Relaxed structures from a DFT study of these cases:
- Al on In's site with added H near the interface of amorphous Al2O3 on bixbyite In2O3(001)
- Al on In's site near the interface of amorphous Al2O3 on bixbyite In2O3(001)

They can include metastable forms and reference structures, such as a clean host or a free molecule. Learned potentials proposed many of the starting structures, and made any amorphous part.

A periodic cell (Al45HIn47O138, charge +1), relaxed in r2SCAN:
231
Lattice="10.1571 0 0 0 10.1571 0 0 0 26.5713" pbc="T T T"
O 9.605 3.232 -0.002
O 6.487 4.026 0.139
O 1.97 4.538 0.275
O 3.882 9.486 0.352
In 2.683 7.78 0.944
In 7.881 2.7 1.12
In 0.087 4.975 1.074
In 7.604 7.763 1.135
In 0.219 9.84 1.063
In 5.297 0.583 1.248
In 2.711 2.797 1.228
In 5.35 5.439 1.253
O 9.32 1.245 2.108
O 6.315 9.104 2.14
O 4.202 4.045 2.242
O 1.193 6.446 2.152
O 4.008 6.801 2.336
O 1.72 9.177 2.422
O 8.746 4.142 2.495
O 6.796 6.346 2.535
O 9.074 8.659 2.481
O 3.666 1.348 2.553
O 6.51 1.746 2.638
O 1.378 3.636 2.683
In 7.831 0.125 3.325
In 2.655 5.253 3.308
In 9.982 2.683 3.678
In 0.481 7.772 3.658
In 5.524 7.766 3.663
In 4.915 2.684 3.764
In 2.662 0.166 3.991
In 7.793 5.23 4.066
O 1.35 1.722 4.85
O 6.438 3.687 4.84
O 4.012 8.732 4.759
O 8.747 1.275 4.885
O 3.649 4.146 4.925
O 1.734 6.357 4.889
O 9.113 6.814 4.855
O 6.797 9.195 4.867
O 1.255 9.121 5.226
O 4.097 1.345 5.294
O 9.21 4.038 5.283
O 6.324 6.443 5.26
In 0.162 0.521 6.229
In 2.687 2.715 6.242
In 7.772 2.688 6.221
In 5.205 4.905 6.244
In 0.174 5.583 6.229
In 2.69 7.779 6.206
In 7.75 7.782 6.222
In 5.23 9.969 6.202
O 6.338 1.355 7.195
O 4.099 6.44 7.22
O 9.179 9.145 7.174
O 1.268 4.06 7.257
O 3.651 9.206 7.549
O 1.707 1.301 7.607
O 6.793 4.109 7.558
O 1.353 6.83 7.646
O 6.422 8.75 7.642
O 9.104 1.758 7.691
O 4.009 3.678 7.716
O 8.757 6.369 7.66
In 7.754 0.17 8.419
In 2.66 5.253 8.484
In 4.888 7.788 8.749
In 9.987 7.834 8.705
In 0.484 2.737 8.796
In 5.567 2.688 8.773
In 2.685 0.165 9.099
In 7.758 5.19 9.08
O 6.501 6.8 9.837
O 4.007 1.737 9.926
O 1.333 8.752 9.905
O 8.727 9.148 9.936
O 6.819 1.294 9.964
O 9.2 3.798 9.994
O 3.682 6.383 9.97
O 1.596 4.243 10.098
O 6.382 4.054 10.31
O 4.108 9.152 10.315
O 1.238 1.366 10.357
O 9.495 6.394 10.517
H 10.075 6.887 11.132
In 5.187 0.561 11.338
In 2.666 2.686 11.331
In 7.81 2.748 11.308
Al 0.187 4.717 11.348
In 5.254 5.59 11.292
In 2.707 7.811 11.295
In 7.66 7.846 11.309
In 0.125 9.992 11.33
O 4.119 4.026 12.148
O 1.125 6.298 12.258
O 6.257 9.161 12.255
O 9.168 1.377 12.384
O 8.893 4.248 12.534
O 6.425 1.851 12.639
O 1.257 3.664 12.62
O 6.789 6.374 12.593
O 9.105 8.736 12.631
O 4.003 6.855 12.691
O 1.683 9.123 12.667
O 3.601 1.302 12.834
In 2.682 5.249 13.334
In 7.661 0.142 13.458
In 0.424 7.669 13.823
In 4.904 2.732 13.875
In 10.001 2.737 13.916
In 5.488 7.734 13.963
In 7.89 5.311 14.111
In 2.553 0.047 14.287
O 3.737 4.22 14.77
O 8.908 6.978 14.864
O 6.979 8.943 14.88
O 4.15 9.032 15.007
O 1.062 1.415 15.058
O 6.714 3.572 15.062
O 8.678 1.131 15.196
O 5.808 1.224 15.185
O 6.093 6.124 15.225
O 2.073 6.309 15.182
O 9.326 4.164 15.306
O 1.094 8.912 15.433
Al 7.248 2.005 15.783
Al 8.006 8.07 15.955
Al 4.777 0.133 16.091
Al 10.134 0.175 16.092
O 3.344 1.171 16.234
Al 6.056 4.743 16.262
Al 3.038 4.921 16.256
O 1.576 3.873 16.388
Al 1.917 2.098 16.718
Al 0.03 4.773 16.713
Al 1.663 7.307 16.655
O 9.134 9.066 16.924
O 4.628 4.091 17.078
O 0.103 6.505 17.183
O 7.061 7.586 17.348
O 7.484 4.87 17.386
O 0.637 1.082 17.519
O 7.292 2.066 17.543
O 2.85 6.128 17.588
O 5.58 9.891 17.577
O 1.465 8.505 18.011
O 9.766 3.929 18.305
O 2.457 2.791 18.439
Al 8.006 3.457 18.424
Al 7.604 6.314 18.406
Al 9.869 8.143 18.368
Al 4.181 3.208 18.541
Al 5.86 8.289 18.576
Al 6.511 0.813 18.712
O 4.142 7.986 18.953
Al 0.765 0.711 19.266
Al 1.103 3.594 19.344
Al 2.606 8.721 19.341
O 5.014 1.818 19.362
Al 3.354 6.221 19.371
O 6.221 6.6 19.399
O 8.913 6.955 19.449
O 4.293 4.576 19.633
O 6.824 9.408 19.594
O 9.747 9.544 19.605
O 2.468 0.275 19.747
O 6.935 3.923 19.715
O 7.724 1.46 20.016
O 0.314 2.199 20.161
O 1.889 4.888 20.234
O 2.108 7.328 20.282
Al 5.949 5.329 20.599
Al 8.242 9.842 20.657
Al 3.944 1.022 20.765
Al 6.502 2.578 20.91
O 4.297 6.271 21.205
Al 8.579 6.791 21.257
Al 3.7 4.253 21.407
O 3.11 2.487 21.499
Al 9.284 2.28 21.564
Al 1.673 6.176 21.63
O 5.552 1.233 21.724
O 7.317 5.687 21.738
O 5.456 3.953 21.78
O 7.911 8.38 21.796
O 3.751 9.507 21.765
O 9.182 0.549 22.01
O 10.065 6.125 22
O 7.774 2.959 22.096
Al 4.005 7.728 22.19
O 0.167 3.4 22.502
O 2.507 4.688 22.682
Al 1.847 2.871 22.816
O 1.506 0.987 22.945
O 2.411 7.364 22.853
Al 6.953 4.246 23.082
Al 2.949 0.007 23.197
Al 6.958 8.304 23.341
Al 0.016 0.091 23.397
Al 9.974 4.965 23.402
Al 5.747 1.198 23.471
O 5.234 7.746 23.487
O 0.125 8.588 23.956
O 6.916 10.032 23.979
O 4.124 0.936 24.119
O 6.182 2.74 24.163
O 8.449 4.68 24.169
O 6.138 5.398 24.174
O 7.964 7.389 24.439
Al 1.771 7.718 24.531
O 1.672 3.17 24.602
O 0.868 5.892 24.564
O 2.514 9.362 24.655
O 9.504 1.07 24.78
Al 4.847 6.373 24.888
Al 2.342 4.888 25.157
O 4.125 4.6 25.316
Al 7.509 5.808 25.256
Al 7.938 0.364 25.375
O 3.149 6.824 25.446
Al 9.466 7.785 25.394
Al 0.481 2.265 25.571
Al 5.285 3.281 25.574
Al 3.245 0.484 25.746
O 6.037 6.745 26.295
O 0.892 8.089 26.332
O 8.626 9.16 26.314
O 4.235 2.019 26.436
O 1.606 1.184 26.529
O 6.959 1.178 26.528
O 8.805 6.349 26.546

A periodic cell (Al45HIn47O138, charge +1), relaxed in r2SCAN:
231
Lattice="10.1571 0 0 0 10.1571 0 0 0 26.5713" pbc="T T T"
O 6.497 4.034 0.133
O 1.978 4.529 0.285
O 3.892 9.488 0.354
In 2.692 7.784 0.951
In 7.89 2.705 1.123
In 0.096 4.973 1.087
In 7.614 7.767 1.142
In 0.226 9.845 1.067
In 2.72 2.795 1.243
In 5.306 0.586 1.254
In 5.361 5.443 1.262
O 9.33 1.252 2.11
O 1.21 6.448 2.15
O 6.324 9.109 2.144
O 4.215 4.046 2.246
O 4.019 6.804 2.34
O 1.731 9.183 2.421
O 8.753 4.143 2.496
O 6.807 6.349 2.534
O 9.086 8.669 2.476
O 3.677 1.35 2.559
O 6.519 1.754 2.64
O 1.387 3.639 2.695
In 7.841 0.132 3.331
In 2.67 5.256 3.318
In 9.99 2.682 3.691
In 0.494 7.776 3.654
In 5.533 7.769 3.671
In 4.929 2.69 3.776
In 2.672 0.169 3.997
In 7.803 5.233 4.069
O 9.123 6.818 4.82
O 4.02 8.737 4.765
O 8.756 1.275 4.895
O 1.358 1.717 4.857
O 6.452 3.69 4.857
O 3.668 4.153 4.931
O 1.746 6.365 4.891
O 6.809 9.2 4.869
O 1.263 9.122 5.224
O 4.107 1.349 5.297
O 9.22 4.039 5.281
O 6.335 6.447 5.255
In 0.167 0.506 6.242
In 2.696 2.72 6.239
In 7.786 2.7 6.241
In 0.177 5.596 6.223
In 2.691 7.788 6.216
In 7.775 7.786 6.216
In 5.242 9.973 6.207
In 5.232 4.913 6.26
O 6.345 1.365 7.2
O 1.273 4.06 7.246
O 4.111 6.451 7.215
O 9.204 9.125 7.205
O 1.718 1.308 7.611
O 6.817 4.123 7.602
O 8.752 6.365 7.585
O 6.43 8.749 7.636
O 3.662 9.216 7.554
O 9.111 1.75 7.691
O 4.022 3.684 7.715
O 1.355 6.833 7.654
In 7.767 0.152 8.401
In 2.671 5.265 8.455
In 0.494 2.737 8.786
In 5.574 2.704 8.782
In 4.894 7.798 8.754
In 9.97 7.76 8.786
In 2.69 0.171 9.101
In 7.824 5.234 9.117
O 6.791 1.254 9.947
O 4.003 1.755 9.946
O 6.461 6.817 9.864
O 1.335 8.774 9.893
O 9.227 3.71 10.026
O 3.672 6.385 9.96
O 8.736 9.189 9.959
O 1.598 4.298 10.076
O 6.423 4.056 10.35
O 4.09 9.15 10.325
O 1.239 1.376 10.366
O 9.311 6.324 10.395
In 7.82 2.648 11.224
Al 0.197 4.921 11.218
In 5.172 0.533 11.338
In 2.621 2.712 11.328
In 5.238 5.596 11.273
In 2.671 7.789 11.271
In 7.752 7.795 11.294
In 0.133 9.995 11.319
H 8.101 5.119 12.009
O 4.084 4.031 12.136
O 1.147 6.321 12.21
O 6.279 9.126 12.247
O 9.177 1.44 12.417
O 8.777 4.537 12.416
O 6.431 1.844 12.624
O 1.143 3.708 12.601
O 6.83 6.313 12.606
O 4.009 6.853 12.683
O 9.098 8.797 12.664
O 1.682 9.124 12.664
O 3.582 1.308 12.841
In 2.658 5.252 13.32
In 7.649 0.137 13.457
In 4.896 2.73 13.849
In 0.408 7.668 13.77
In 5.491 7.738 13.935
In 10.076 2.667 13.963
In 2.569 0.011 14.281
In 7.844 5.35 14.281
O 3.723 4.207 14.755
O 8.907 7.016 14.883
O 6.962 8.948 14.896
O 4.159 9.018 15.006
O 1.093 1.361 15.086
O 6.706 3.574 15.084
O 8.693 1.13 15.206
O 5.808 1.221 15.168
O 9.353 4.162 15.245
O 2.043 6.269 15.176
O 6.034 6.12 15.261
O 1.089 8.868 15.432
Al 7.244 1.992 15.782
Al 8.005 8.105 15.976
Al 4.792 0.119 16.087
Al 10.156 0.143 16.111
Al 3.014 4.899 16.241
O 3.362 1.148 16.264
Al 6.008 4.725 16.292
O 1.565 3.827 16.375
Al 1.633 7.289 16.638
Al 1.937 2.063 16.748
Al 0.035 4.748 16.699
O 9.136 9.071 16.952
O 4.591 4.061 17.084
O 0.082 6.475 17.176
O 7.474 4.854 17.374
O 7.073 7.575 17.354
O 0.645 1.057 17.536
O 7.279 2.052 17.54
O 2.824 6.103 17.576
O 5.596 9.872 17.571
O 1.455 8.477 18.012
O 9.753 3.901 18.282
Al 7.994 3.436 18.424
Al 7.615 6.299 18.405
Al 9.866 8.136 18.391
O 2.442 2.777 18.451
Al 4.165 3.186 18.556
Al 5.86 8.269 18.578
Al 6.505 0.796 18.716
O 4.138 7.961 18.934
Al 0.764 0.701 19.287
Al 1.086 3.589 19.34
Al 2.61 8.707 19.33
O 5.004 1.796 19.362
Al 3.317 6.192 19.363
O 6.226 6.583 19.391
O 8.917 6.942 19.457
O 4.279 4.561 19.639
O 6.817 9.393 19.604
O 9.746 9.534 19.621
O 2.468 0.259 19.75
O 6.927 3.915 19.71
O 7.717 1.45 20.009
O 0.307 2.196 20.168
O 1.862 4.906 20.199
O 2.114 7.329 20.291
Al 5.95 5.328 20.603
Al 8.236 9.836 20.667
Al 3.949 1.008 20.774
Al 6.509 2.572 20.915
O 4.305 6.26 21.209
Al 8.582 6.786 21.269
Al 3.72 4.243 21.419
O 3.118 2.481 21.499
Al 9.294 2.277 21.582
Al 1.673 6.17 21.633
O 5.56 1.228 21.728
O 7.321 5.679 21.737
O 5.467 3.946 21.782
O 7.911 8.375 21.803
O 3.758 9.502 21.769
O 9.181 0.545 22.016
O 10.068 6.12 22.009
O 7.782 2.958 22.094
Al 4.008 7.719 22.192
O 0.172 3.397 22.511
O 2.501 4.683 22.653
Al 1.854 2.867 22.817
O 1.51 0.982 22.941
O 2.416 7.357 22.858
Al 6.962 4.243 23.088
Al 2.953 0.002 23.202
Al 0.021 0.087 23.402
Al 9.982 4.962 23.413
Al 6.96 8.302 23.352
Al 5.751 1.195 23.477
O 5.237 7.744 23.49
O 0.13 8.583 23.957
O 6.921 10.031 23.984
O 4.127 0.936 24.119
O 6.188 2.739 24.163
O 8.455 4.677 24.173
O 6.145 5.398 24.173
O 7.97 7.384 24.444
Al 1.777 7.715 24.54
O 1.684 3.171 24.601
O 0.881 5.884 24.568
O 2.519 9.361 24.66
O 9.512 1.072 24.781
Al 4.852 6.37 24.892
Al 2.348 4.888 25.175
O 4.128 4.596 25.304
Al 7.511 5.803 25.267
Al 7.945 0.368 25.38
Al 9.469 7.786 25.401
O 3.155 6.821 25.454
Al 0.492 2.268 25.575
Al 5.292 3.282 25.576
Al 3.252 0.486 25.751
O 6.041 6.744 26.295
O 0.898 8.088 26.332
O 8.631 9.163 26.314
O 4.243 2.021 26.438
O 1.614 1.185 26.531
O 6.965 1.185 26.528
O 9.613 3.237 26.569
O 8.811 6.35 26.551

A periodic cell (Al45HIn47O138, charge +1), relaxed in r2SCAN:
231
Lattice="10.1571 0 0 0 10.1571 0 0 0 26.5713" pbc="T T T"
O 9.617 3.235 -0.001
O 6.495 4.028 0.14
O 1.982 4.527 0.287
O 3.896 9.487 0.355
In 2.697 7.783 0.954
In 7.894 2.702 1.124
In 0.099 4.97 1.091
In 7.619 7.764 1.144
In 0.232 9.843 1.069
In 2.724 2.792 1.245
In 5.311 0.584 1.254
In 5.368 5.441 1.267
O 9.333 1.248 2.11
O 6.328 9.105 2.145
O 4.218 4.045 2.248
O 1.213 6.445 2.154
O 4.024 6.802 2.342
O 1.735 9.179 2.424
O 8.756 4.141 2.499
O 6.813 6.348 2.541
O 9.09 8.663 2.48
O 3.681 1.346 2.561
O 6.523 1.75 2.64
O 1.39 3.637 2.696
In 7.844 0.127 3.332
In 2.673 5.253 3.321
In 9.993 2.679 3.692
In 0.495 7.769 3.66
In 5.538 7.766 3.676
In 4.933 2.686 3.776
In 2.677 0.164 4
In 7.805 5.228 4.076
O 9.125 6.813 4.838
O 4.023 8.731 4.77
O 8.757 1.272 4.891
O 1.361 1.711 4.857
O 6.454 3.685 4.859
O 3.672 4.149 4.933
O 1.746 6.357 4.897
O 6.813 9.194 4.872
O 1.266 9.114 5.226
O 4.112 1.345 5.299
O 9.222 4.034 5.286
O 6.337 6.443 5.264
In 0.166 0.497 6.235
In 2.7 2.717 6.24
In 7.787 2.692 6.243
In 0.178 5.587 6.234
In 2.694 7.78 6.22
In 7.775 7.78 6.229
In 5.247 9.97 6.211
In 5.231 4.906 6.267
O 6.351 1.357 7.208
O 1.277 4.053 7.249
O 4.106 6.44 7.227
O 9.205 9.12 7.207
O 1.724 1.295 7.603
O 6.822 4.119 7.596
O 8.756 6.356 7.621
O 6.434 8.749 7.641
O 3.663 9.208 7.556
O 9.117 1.733 7.682
O 4.019 3.68 7.725
O 1.357 6.825 7.661
In 7.77 0.153 8.428
In 2.66 5.256 8.482
In 4.901 7.786 8.747
In 0.5 2.71 8.774
In 5.584 2.699 8.784
In 9.976 7.765 8.777
In 2.698 0.178 9.1
In 7.807 5.221 9.135
O 4.013 1.758 9.949
O 6.47 6.807 9.853
O 1.345 8.765 9.906
O 6.812 1.275 9.969
O 9.188 3.674 9.987
O 3.664 6.395 9.981
O 8.737 9.148 9.96
O 1.561 4.248 10.08
O 6.384 4.056 10.334
O 4.128 9.172 10.308
O 1.253 1.374 10.371
O 9.359 6.298 10.462
Al 0.068 4.678 11.238
In 5.197 0.554 11.345
In 2.653 2.718 11.332
In 7.784 2.713 11.311
In 5.239 5.594 11.284
In 7.729 7.774 11.314
In 2.741 7.875 11.289
In 0.13 9.993 11.329
H 0.317 6.737 11.449
O 1.012 6.437 12.126
O 4.099 4.046 12.181
O 6.271 9.13 12.247
O 9.177 1.38 12.396
O 8.859 4.234 12.52
O 1.246 3.78 12.619
O 6.754 6.368 12.613
O 6.416 1.828 12.66
O 3.947 6.851 12.705
O 9.106 8.753 12.659
O 1.685 9.146 12.675
O 3.58 1.335 12.849
In 7.667 0.118 13.45
In 2.662 5.266 13.371
In 4.898 2.745 13.875
In 9.993 2.767 13.892
In 0.403 7.727 13.877
In 5.479 7.74 13.955
In 7.879 5.322 14.108
In 2.536 0.078 14.296
O 3.764 4.281 14.806
O 8.859 7.004 14.869
O 6.935 8.976 14.907
O 1.852 6.438 15
O 4.126 9.028 15.005
O 1.041 1.471 15.064
O 6.714 3.576 15.06
O 8.657 1.127 15.201
O 5.766 1.251 15.209
O 6.076 6.132 15.241
O 9.326 4.184 15.291
O 1.068 8.999 15.452
Al 7.228 1.999 15.781
Al 7.971 8.091 15.964
Al 4.762 0.122 16.093
Al 10.097 0.204 16.099
O 3.32 1.16 16.239
Al 6.069 4.745 16.264
O 1.584 3.884 16.376
Al 3.122 4.784 16.36
Al 1.646 7.314 16.602
Al 1.892 2.088 16.708
Al 0.03 4.786 16.695
O 9.114 9.073 16.936
O 4.668 4.034 17.111
O 0.106 6.509 17.176
O 7.488 4.871 17.39
O 7.047 7.582 17.356
O 0.619 1.091 17.53
O 7.289 2.059 17.544
O 2.865 6.132 17.491
O 5.566 9.885 17.585
O 1.474 8.487 17.992
O 9.767 3.922 18.282
O 2.462 2.802 18.42
Al 8.006 3.452 18.417
Al 7.61 6.317 18.408
Al 9.876 8.14 18.359
Al 4.193 3.169 18.579
Al 5.855 8.278 18.579
Al 6.519 0.798 18.712
O 4.135 7.951 18.93
Al 0.768 0.708 19.273
Al 1.095 3.597 19.325
Al 2.613 8.718 19.32
O 5.021 1.79 19.379
Al 3.32 6.203 19.352
O 6.232 6.595 19.409
O 8.922 6.953 19.446
O 4.285 4.569 19.631
O 6.827 9.396 19.595
O 9.758 9.536 19.605
O 2.477 0.27 19.739
O 6.934 3.908 19.713
O 7.731 1.446 20.017
O 0.323 2.204 20.158
O 1.87 4.93 20.16
O 2.116 7.34 20.28
Al 5.964 5.327 20.604
Al 8.25 9.833 20.657
Al 3.957 1.007 20.781
Al 6.517 2.566 20.918
O 4.304 6.258 21.211
Al 8.59 6.788 21.257
Al 3.731 4.254 21.417
O 3.126 2.489 21.49
Al 9.296 2.275 21.567
Al 1.679 6.179 21.618
O 5.565 1.227 21.736
O 7.334 5.678 21.737
O 5.474 3.947 21.781
O 7.919 8.376 21.798
O 3.762 9.503 21.767
O 9.198 0.543 22.007
O 10.076 6.123 21.999
O 7.787 2.953 22.099
Al 4.014 7.719 22.192
O 0.174 3.397 22.499
O 2.493 4.689 22.629
Al 1.855 2.871 22.807
O 1.522 0.986 22.942
O 2.42 7.362 22.852
Al 6.973 4.242 23.09
Al 2.961 0.002 23.204
Al 6.97 8.303 23.347
Al 0.03 0.09 23.399
Al 9.992 4.963 23.404
Al 5.761 1.195 23.483
O 5.245 7.744 23.487
O 0.137 8.586 23.958
O 6.931 10.031 23.984
O 4.136 0.933 24.123
O 6.195 2.74 24.166
O 8.466 4.68 24.171
O 6.155 5.398 24.174
O 7.977 7.388 24.443
Al 1.783 7.714 24.535
O 1.683 3.18 24.593
O 0.888 5.888 24.564
O 2.526 9.359 24.66
O 9.519 1.073 24.779
Al 4.859 6.367 24.892
Al 2.351 4.892 25.179
O 4.131 4.594 25.293
Al 7.522 5.806 25.263
Al 7.955 0.367 25.38
Al 9.478 7.788 25.401
O 3.161 6.819 25.452
Al 0.497 2.272 25.571
Al 5.294 3.282 25.577
Al 3.256 0.485 25.753
O 6.048 6.741 26.297
O 0.905 8.087 26.334
O 8.639 9.162 26.316
O 4.247 2.02 26.44
O 1.62 1.188 26.527
O 6.971 1.181 26.528
O 8.818 6.35 26.551

A periodic cell (Al45HIn47O138, charge +1), relaxed in r2SCAN:
231
Lattice="10.1571 0 0 0 10.1571 0 0 0 26.5713" pbc="T T T"
O 6.488 4.024 0.14
O 1.972 4.534 0.271
O 3.886 9.485 0.351
In 2.689 7.777 0.939
In 7.884 2.699 1.118
In 0.09 4.973 1.07
In 7.602 7.762 1.128
In 0.22 9.838 1.054
In 5.3 0.584 1.245
In 2.714 2.799 1.226
In 5.35 5.438 1.252
O 9.325 1.245 2.106
O 1.203 6.439 2.149
O 6.316 9.105 2.138
O 4.205 4.047 2.249
O 4.011 6.801 2.338
O 1.723 9.175 2.411
O 3.669 1.352 2.55
O 8.753 4.139 2.493
O 6.799 6.345 2.527
O 9.075 8.661 2.468
O 6.51 1.749 2.636
O 1.386 3.632 2.689
In 7.833 0.126 3.318
In 2.661 5.251 3.316
In 0.482 7.766 3.639
In 9.984 2.68 3.68
In 5.529 7.766 3.663
In 4.919 2.687 3.766
In 2.662 0.171 3.977
In 7.804 5.234 4.057
O 4.015 8.745 4.75
O 6.448 3.688 4.841
O 9.117 6.816 4.823
O 8.743 1.275 4.881
O 1.348 1.717 4.86
O 3.657 4.15 4.944
O 1.737 6.351 4.898
O 6.804 9.197 4.865
O 6.34 6.446 5.248
O 1.25 9.121 5.198
O 4.098 1.347 5.29
O 9.22 4.033 5.287
In 0.143 0.486 6.216
In 2.693 2.704 6.242
In 7.766 2.692 6.229
In 5.25 4.907 6.247
In 0.156 5.595 6.228
In 2.682 7.812 6.188
In 7.77 7.787 6.22
In 5.24 9.975 6.2
O 6.327 1.367 7.206
O 4.131 6.477 7.18
O 9.197 9.119 7.205
O 1.256 4.049 7.316
O 3.654 9.216 7.545
O 1.702 1.288 7.597
O 6.825 4.128 7.595
O 8.754 6.366 7.602
O 1.346 6.855 7.628
O 6.421 8.753 7.632
O 9.082 1.724 7.662
O 4.022 3.688 7.711
In 2.699 5.313 8.322
In 7.748 0.147 8.422
In 0.439 2.662 8.754
In 5.589 2.716 8.802
In 4.889 7.805 8.759
In 9.961 7.76 8.804
In 2.698 0.173 9.097
In 7.822 5.242 9.139
O 6.431 6.818 9.852
O 1.332 8.788 9.895
O 6.832 1.305 9.961
O 4.008 1.75 9.955
O 9.316 3.741 10.017
O 3.617 6.35 9.959
O 8.727 9.175 9.955
O 1.625 4.566 10.197
O 1.247 1.415 10.346
O 6.432 4.066 10.335
O 4.097 9.15 10.316
O 9.258 6.338 10.441
H 2.345 5.075 10.613
In 5.227 0.538 11.327
In 7.847 2.748 11.312
In 5.255 5.599 11.289
In 2.67 7.826 11.297
In 7.746 7.767 11.318
In 0.111 10 11.323
In 2.658 2.587 11.446
Al 0.036 4.946 11.355
O 4.072 4.038 12.104
O 6.288 9.135 12.236
O 1.093 6.312 12.276
O 9.183 1.394 12.389
O 8.87 4.29 12.542
O 6.434 1.853 12.635
O 1.264 3.67 12.621
O 6.765 6.365 12.619
O 3.978 6.855 12.673
O 9.095 8.781 12.662
O 1.675 9.157 12.658
O 3.632 1.27 12.868
In 2.655 5.251 13.354
In 7.66 0.132 13.457
In 0.39 7.687 13.793
In 4.925 2.729 13.882
In 10.019 2.749 13.91
In 5.49 7.727 13.944
In 7.874 5.311 14.136
In 2.551 0.023 14.312
O 3.747 4.206 14.76
O 8.897 6.981 14.866
O 6.962 8.945 14.89
O 4.155 9.014 15.009
O 1.064 1.407 15.059
O 6.718 3.567 15.073
O 8.68 1.121 15.197
O 5.812 1.222 15.191
O 6.076 6.12 15.241
O 2.1 6.287 15.201
O 9.33 4.158 15.308
O 1.087 8.891 15.426
Al 7.256 1.997 15.787
Al 7.997 8.073 15.958
Al 4.788 0.117 16.088
Al 10.13 0.169 16.089
O 3.346 1.146 16.24
Al 6.054 4.737 16.273
Al 3.048 4.911 16.256
O 1.585 3.859 16.386
Al 1.922 2.083 16.718
Al 0.04 4.762 16.714
Al 1.665 7.292 16.654
O 9.134 9.061 16.925
O 4.627 4.076 17.079
O 0.106 6.494 17.181
O 7.486 4.862 17.391
O 7.065 7.58 17.355
O 0.638 1.071 17.519
O 7.299 2.057 17.547
O 2.851 6.111 17.599
O 5.587 9.882 17.58
O 1.468 8.494 18.007
O 9.772 3.921 18.307
O 2.459 2.779 18.442
Al 8.011 3.449 18.427
Al 7.608 6.307 18.408
Al 9.871 8.134 18.365
Al 4.181 3.197 18.544
Al 5.863 8.281 18.579
Al 6.516 0.804 18.714
O 4.145 7.978 18.956
Al 0.767 0.702 19.266
Al 1.107 3.584 19.347
Al 2.607 8.71 19.338
O 5.017 1.808 19.364
Al 3.359 6.212 19.374
O 6.225 6.59 19.403
O 8.918 6.946 19.45
O 4.298 4.566 19.635
O 6.826 9.399 19.599
O 9.751 9.534 19.605
O 2.47 0.264 19.748
O 6.94 3.913 19.718
O 7.728 1.45 20.02
O 0.316 2.189 20.162
O 1.895 4.875 20.243
O 2.111 7.319 20.283
Al 5.953 5.318 20.6
Al 8.246 9.833 20.657
Al 3.945 1.013 20.765
Al 6.504 2.568 20.912
O 4.298 6.262 21.206
Al 8.581 6.782 21.257
Al 3.701 4.245 21.409
O 3.112 2.479 21.5
Al 9.285 2.271 21.564
Al 1.676 6.168 21.631
O 5.553 1.225 21.725
O 7.321 5.678 21.74
O 5.459 3.945 21.782
O 7.914 8.371 21.797
O 3.753 9.499 21.767
O 9.184 0.54 22.012
O 10.068 6.117 22
O 7.776 2.949 22.099
Al 4.006 7.72 22.188
O 0.168 3.392 22.502
O 2.512 4.679 22.689
Al 1.849 2.862 22.815
O 1.508 0.98 22.945
O 2.414 7.356 22.854
Al 6.955 4.238 23.082
Al 2.951 0.001 23.198
Al 6.96 8.297 23.34
Al 0.019 0.084 23.396
Al 9.976 4.957 23.401
Al 5.748 1.192 23.472
O 5.236 7.738 23.486
O 0.128 8.58 23.954
O 6.916 10.025 23.979
O 4.125 0.93 24.12
O 6.185 2.733 24.165
O 8.451 4.672 24.17
O 6.139 5.389 24.175
O 7.966 7.381 24.438
Al 1.773 7.712 24.53
O 1.674 3.162 24.601
O 0.869 5.885 24.564
O 2.515 9.357 24.656
O 9.506 1.064 24.78
Al 4.849 6.369 24.886
Al 2.344 4.88 25.151
O 4.126 4.596 25.317
Al 7.511 5.8 25.256
Al 7.94 0.36 25.372
O 3.152 6.822 25.446
Al 9.468 7.778 25.391
Al 0.483 2.26 25.569
Al 5.288 3.28 25.573
Al 3.246 0.481 25.745
O 6.038 6.743 26.292
O 0.893 8.082 26.331
O 8.627 9.154 26.307
O 4.238 2.018 26.436
O 1.608 1.181 26.528
O 6.964 1.173 26.529
O 8.806 6.344 26.546
O 9.607 3.229 26.568
